Relaxed surfaces of NiIrP6 (Pmmn)

Miller indices refer to the conventional cell with roughly a = 7.9 Å, b = 7.9 Å, c = 7.9 Å. A slab's termination, or an adsorbate's site, needn't be the most stable one. Unless it was free, the lattice is the bulk crystal's, which may come from another functional.

A (001) slab (8 Ir, 8 Ni and 48 P atoms), relaxed in r2SCAN with the first 24 atoms held:
64
Lattice="7.955 0 0 0 7.9412 0 0 0 29.0372" pbc="T T F"
Ir 0 0 11.936
Ir 3.978 0 11.936
Ir 0 3.971 11.936
Ir 3.978 3.971 11.936
P 0.842 1.985 12.847
P 3.135 1.985 12.847
P 1.989 4.854 12.783
P 1.989 7.058 12.783
P 4.849 4.804 13.963
P 7.084 4.804 13.963
P 4.849 7.108 13.963
P 7.084 7.108 13.963
P 0.835 1.985 15.08
P 3.143 1.985 15.08
P 1.989 4.843 15.075
P 1.989 7.069 15.075
Ni 0 0 15.893
Ni 3.978 0 15.893
Ni 0 3.971 15.893
Ni 3.978 3.971 15.893
P 5.966 0.872 16.712
P 5.966 3.099 16.712
P 4.812 5.956 16.707
P 7.12 5.956 16.707
P 0.916 1.985 7.22
P 3.062 1.985 7.22
P 1.989 4.896 7.601
P 1.989 7.016 7.601
Ni 0.064 0.042 8.119
Ni 3.914 0.042 8.119
Ni 0.064 3.929 8.119
Ni 3.914 3.929 8.119
P 4.801 5.956 8.617
P 7.132 5.956 8.617
P 5.966 0.846 8.701
P 5.966 3.125 8.701
P 0.883 0.862 9.959
P 3.095 0.862 9.959
P 0.883 3.108 9.959
P 3.095 3.108 9.959
P 4.809 5.956 10.922
P 7.124 5.956 10.922
P 5.966 0.871 11.042
P 5.966 3.099 11.042
P 0.865 0.839 17.8
P 3.113 0.839 17.8
P 0.865 3.131 17.8
P 3.113 3.131 17.8
P 5.966 0.89 19.018
P 5.966 3.08 19.018
P 4.837 5.956 18.959
P 7.095 5.956 18.959
Ir 3.982 0.006 19.81
Ir 7.95 0.006 19.81
Ir 3.982 3.965 19.81
Ir 7.95 3.965 19.81
P 1.989 4.956 20.32
P 1.989 6.955 20.32
P 0.945 1.985 20.627
P 3.033 1.985 20.627
P 4.871 4.848 21.881
P 7.062 4.848 21.881
P 4.871 7.064 21.881
P 7.062 7.064 21.881

A (100) slab (16 Ir, 16 Ni and 96 P atoms), relaxed in r2SCAN:
128
Lattice="7.955 0 0 0 15.829 0 0 0 30.2025" pbc="T T F"
P 4.842 8.672 7.181
P 7.091 8.672 7.181
P 4.867 10.885 7.152
P 7.065 10.885 7.152
P 1.989 4.847 8.281
P 1.989 12.899 8.334
P 1.989 15.023 8.5
P 1.989 7.017 8.631
P 4.939 6.005 8.704
P 6.993 6.005 8.704
P 4.936 13.993 8.745
P 6.997 13.993 8.745
Ir 0.009 11.906 9.141
Ir 3.969 11.906 9.141
Ir 0.045 4.005 9.228
Ir 3.933 4.005 9.228
Ni 4.002 7.938 9.244
Ni 7.931 7.938 9.244
Ni 0.041 15.81 9.362
Ni 3.937 15.81 9.362
P 5.966 0.805 9.899
P 0.868 1.943 9.943
P 3.11 1.943 9.943
P 5.966 3.08 9.9
P 0.871 9.874 9.946
P 3.107 9.874 9.946
P 5.966 8.745 9.987
P 5.966 11.025 9.967
P 0.844 4.84 11.125
P 3.134 4.84 11.125
P 0.861 7.09 11.129
P 3.116 7.09 11.129
P 0.847 12.76 11.146
P 3.13 12.76 11.146
P 0.851 14.987 11.228
P 3.126 14.987 11.228
P 5.966 0.775 12.214
P 5.966 3.085 12.16
P 5.966 8.72 12.247
P 5.966 11.015 12.207
P 0.865 1.928 12.278
P 3.113 1.928 12.278
P 0.866 9.844 12.275
P 3.112 9.844 12.275
Ir 3.979 3.955 13.107
Ir 7.953 3.955 13.107
Ni 3.98 7.912 13.131
Ni 7.953 7.912 13.131
Ir 3.98 11.861 13.125
Ir 7.952 11.861 13.125
Ni 0.002 15.821 13.154
Ni 3.976 15.821 13.154
P 4.851 5.981 13.931
P 7.082 5.981 13.931
P 1.989 4.795 13.987
P 1.989 7.091 13.954
P 1.989 12.706 14.006
P 4.849 13.887 13.96
P 7.083 13.887 13.96
P 1.989 15.009 14.005
P 4.816 0.828 15.095
P 7.117 0.828 15.095
P 4.823 3.049 15.087
P 7.109 3.049 15.087
P 4.816 8.742 15.108
P 7.117 8.742 15.108
P 4.823 10.964 15.116
P 7.109 10.964 15.116
P 1.989 4.791 16.197
P 4.849 5.973 16.242
P 7.083 5.973 16.242
P 1.989 7.094 16.198
P 1.989 12.709 16.215
P 1.989 15.005 16.249
P 4.851 13.895 16.272
P 7.082 13.895 16.272
Ni 0.002 7.907 17.049
Ni 3.976 7.907 17.049
Ir 3.98 3.947 17.078
Ir 7.952 3.947 17.078
Ir 3.979 11.869 17.096
Ir 7.953 11.869 17.096
Ni 3.98 15.827 17.072
Ni 7.953 15.827 17.072
P 0.866 1.93 17.928
P 3.112 1.93 17.928
P 0.865 9.843 17.925
P 3.113 9.843 17.925
P 5.966 0.806 17.955
P 5.966 3.102 17.996
P 5.966 8.69 17.989
P 5.966 11 18.043
P 0.851 7.073 18.975
P 3.126 7.073 18.975
P 0.847 4.845 19.056
P 3.13 4.845 19.056
P 0.844 12.754 19.078
P 3.134 12.754 19.078
P 0.861 15.004 19.074
P 3.116 15.004 19.074
P 5.966 0.83 20.215
P 5.966 3.11 20.236
P 0.871 1.959 20.257
P 3.107 1.959 20.257
P 5.966 8.719 20.303
P 0.868 9.858 20.26
P 3.11 9.858 20.26
P 5.966 10.994 20.303
Ni 0.041 7.896 20.841
Ni 3.937 7.896 20.841
Ni 4.002 0.024 20.959
Ni 7.931 0.024 20.959
Ir 0.045 11.919 20.975
Ir 3.933 11.919 20.975
Ir 0.009 3.992 21.062
Ir 3.969 3.992 21.062
P 4.936 6.079 21.457
P 6.997 6.079 21.457
P 4.94 13.919 21.499
P 6.993 13.919 21.499
P 1.989 14.931 21.571
P 1.989 7.109 21.705
P 1.989 4.985 21.868
P 1.989 12.761 21.922
P 4.842 0.758 23.022
P 7.091 0.758 23.022
P 4.867 2.971 23.051
P 7.065 2.971 23.051

A (010) slab (16 Ir, 16 Ni and 96 P atoms), relaxed in r2SCAN:
128
Lattice="7.9412 0 0 0 15.829 0 0 0 30.2301" pbc="T T F"
P 0.889 3.045 7.127
P 3.081 3.045 7.127
P 0.88 0.823 7.207
P 3.091 0.823 7.207
P 4.88 6.069 8.406
P 7.032 6.069 8.406
P 4.865 13.924 8.371
P 7.047 13.924 8.371
P 5.956 10.889 8.605
P 5.956 2.957 8.742
P 5.956 0.931 8.902
P 5.956 8.828 8.947
Ir 3.973 3.996 9.165
Ir 7.939 3.996 9.165
Ir 3.997 11.94 9.22
Ir 7.915 11.94 9.22
Ni 0 0.02 9.27
Ni 3.97 0.02 9.27
Ni 4.042 7.887 9.393
Ni 7.87 7.887 9.393
P 1.985 7.147 9.945
P 0.844 9.845 9.877
P 3.126 9.845 9.877
P 0.851 1.958 9.977
P 3.12 1.958 9.977
P 1.985 4.914 9.95
P 1.985 12.815 9.959
P 1.985 15.052 10.003
P 4.841 12.713 11.121
P 7.071 12.713 11.121
P 4.848 4.774 11.173
P 7.064 4.774 11.173
P 4.841 7.036 11.24
P 7.071 7.036 11.24
P 4.834 14.993 11.184
P 7.078 14.993 11.184
P 0.834 1.929 12.242
P 3.137 1.929 12.242
P 0.824 9.833 12.172
P 3.147 9.833 12.172
P 1.985 4.863 12.275
P 1.985 7.116 12.302
P 1.985 12.777 12.272
P 1.985 15.017 12.336
Ir 0.002 3.933 13.15
Ir 3.969 3.933 13.15
Ir 3.972 11.856 13.106
Ir 7.939 11.856 13.106
Ni 0.002 7.894 13.159
Ni 3.969 7.894 13.159
Ni 3.973 15.82 13.151
Ni 7.939 15.82 13.151
P 5.956 10.947 13.944
P 5.956 0.801 13.966
P 5.956 3.034 13.986
P 4.804 5.964 14.006
P 7.108 5.964 14.006
P 5.956 8.717 13.953
P 4.803 13.883 13.983
P 7.108 13.883 13.983
P 0.873 0.805 15.138
P 3.098 0.805 15.138
P 0.885 3.096 15.144
P 3.086 3.096 15.144
P 0.873 8.72 15.094
P 3.098 8.72 15.094
P 0.885 11.011 15.088
P 3.086 11.011 15.088
P 4.803 5.968 16.249
P 7.108 5.968 16.249
P 5.956 10.948 16.246
P 4.804 13.879 16.226
P 7.108 13.879 16.226
P 5.956 0.803 16.278
P 5.956 3.032 16.287
P 5.956 8.715 16.266
Ir 3.972 3.941 17.126
Ir 7.939 3.941 17.126
Ni 3.973 7.905 17.081
Ni 7.939 7.905 17.081
Ir 0.002 11.848 17.082
Ir 3.969 11.848 17.082
Ni 0.002 15.809 17.073
Ni 3.969 15.809 17.073
P 1.985 7.103 17.896
P 1.985 15.03 17.93
P 1.985 4.862 17.959
P 0.834 9.843 17.99
P 3.137 9.843 17.99
P 1.985 12.778 17.957
P 0.824 1.918 18.06
P 3.147 1.918 18.06
P 4.834 7.078 19.048
P 7.078 7.078 19.048
P 4.841 14.95 18.991
P 7.071 14.95 18.991
P 4.841 4.798 19.111
P 7.071 4.798 19.111
P 4.848 12.689 19.059
P 7.064 12.689 19.059
P 1.985 7.138 20.228
P 1.985 4.901 20.273
P 0.851 9.872 20.255
P 3.12 9.872 20.255
P 1.985 12.829 20.282
P 1.985 15.062 20.287
P 0.844 1.931 20.354
P 3.126 1.931 20.354
Ni 4.042 15.801 20.839
Ni 7.87 15.801 20.839
Ir 3.997 4.026 21.011
Ir 7.915 4.026 21.011
Ni 0 7.935 20.962
Ni 3.971 7.935 20.962
Ir 3.973 11.91 21.067
Ir 7.939 11.91 21.067
P 5.956 0.913 21.285
P 5.956 8.846 21.331
P 5.956 10.872 21.491
P 5.956 2.974 21.628
P 4.88 13.983 21.826
P 7.032 13.983 21.826
P 4.865 6.01 21.86
P 7.047 6.01 21.86
P 0.88 8.739 23.025
P 3.09 8.739 23.025
P 0.889 10.96 23.105
P 3.082 10.96 23.105

A (110) slab (16 Ir, 16 Ni and 96 P atoms), relaxed in r2SCAN with the first 52 atoms held:
128
Lattice="11.2404 0 0 0 15.829 0 0 0 25.143" pbc="T T F"
P 4.415 1.93 10.733
P 10.035 5.984 10.733
P 4.415 9.845 10.733
P 10.035 13.899 10.733
Ni 0 0 10.758
Ni 5.62 0 10.758
P 1.205 1.93 10.783
Ir 0 3.957 10.758
Ir 5.62 3.957 10.758
P 6.826 5.984 10.783
Ni 0 7.915 10.758
Ni 5.62 7.915 10.758
P 1.205 9.845 10.783
Ir 0 11.872 10.758
Ir 5.62 11.872 10.758
P 6.826 13.899 10.783
P 9.247 0.813 11.573
P 9.242 3.046 11.568
P 3.621 4.868 11.568
P 3.627 7.101 11.573
P 9.247 8.728 11.573
P 9.242 10.961 11.568
P 3.621 12.783 11.568
P 3.627 15.016 11.573
P 2.788 1.93 12.363
P 8.408 5.984 12.363
P 2.788 9.845 12.363
P 8.408 13.899 12.363
P 6.412 0.819 12.78
P 6.404 3.11 12.788
P 0.784 4.804 12.788
P 0.791 7.096 12.78
P 6.412 8.733 12.78
P 6.404 11.025 12.788
P 0.784 12.719 12.788
P 0.791 15.01 12.78
Ni 2.815 0 13.568
Ni 8.435 0 13.568
Ir 2.815 3.957 13.568
Ir 8.435 3.957 13.568
Ni 2.815 7.915 13.568
Ni 8.435 7.915 13.568
Ir 2.815 11.872 13.568
Ir 8.435 11.872 13.568
P 4.846 3.11 14.348
P 10.466 4.804 14.348
P 4.846 11.025 14.348
P 10.466 12.719 14.348
P 4.838 0.819 14.356
P 10.459 7.096 14.356
P 4.838 8.733 14.356
P 10.459 15.01 14.356
P 0.875 3.063 7.106
P 6.495 4.852 7.106
P 0.875 10.977 7.106
P 6.495 12.766 7.106
P 1.006 0.835 7.254
P 6.627 7.079 7.254
P 1.006 8.75 7.254
P 6.627 14.994 7.254
Ir 2.808 3.933 8.113
Ir 8.428 3.982 8.113
Ir 2.808 11.847 8.113
Ir 8.428 11.896 8.113
Ni 2.837 0.078 8.205
Ni 8.457 7.837 8.205
Ni 2.837 7.992 8.205
Ni 8.457 15.751 8.205
P 10.496 0.798 8.621
P 10.499 3.07 8.648
P 4.879 4.844 8.648
P 4.875 7.117 8.621
P 10.496 8.712 8.621
P 10.499 10.985 8.648
P 4.879 12.759 8.648
P 4.875 15.031 8.621
P 2.844 1.97 9.129
P 8.465 5.944 9.129
P 2.844 9.885 9.129
P 8.465 13.859 9.129
P 7.59 0.829 9.962
P 7.615 3.045 9.953
P 1.995 4.869 9.953
P 1.969 7.085 9.962
P 7.59 8.744 9.962
P 7.615 10.96 9.953
P 1.995 12.784 9.953
P 1.969 15 9.962
P 8.517 1.93 14.781
P 2.896 5.984 14.781
P 8.517 9.845 14.781
P 2.896 13.899 14.781
P 1.938 0.855 15.496
P 7.558 7.059 15.496
P 1.938 8.77 15.496
P 7.558 14.974 15.496
P 1.988 3.089 15.649
P 7.608 4.825 15.649
P 1.988 11.004 15.649
P 7.608 12.74 15.649
Ni 0.027 0.029 16.177
Ni 0.027 7.944 16.177
Ni 5.647 7.885 16.177
Ni 5.647 15.8 16.177
P 10.181 1.973 16.37
Ir 5.602 3.8 16.363
Ir 11.223 4.115 16.363
P 4.561 5.941 16.37
P 10.181 9.888 16.37
Ir 5.602 11.714 16.363
Ir 11.223 12.029 16.363
P 4.561 13.856 16.37
P 6.897 1.801 16.461
P 1.276 6.113 16.461
P 6.897 9.716 16.461
P 1.276 14.028 16.461
P 3.663 0.652 16.977
P 9.284 7.263 16.977
P 3.663 8.566 16.977
P 9.284 15.177 16.977
P 3.587 2.951 17.295
P 9.207 4.964 17.295
P 3.587 10.865 17.295
P 9.207 12.878 17.295
P 8.643 1.371 17.902
P 3.023 6.543 17.902
P 8.643 9.286 17.902
P 3.023 14.458 17.902
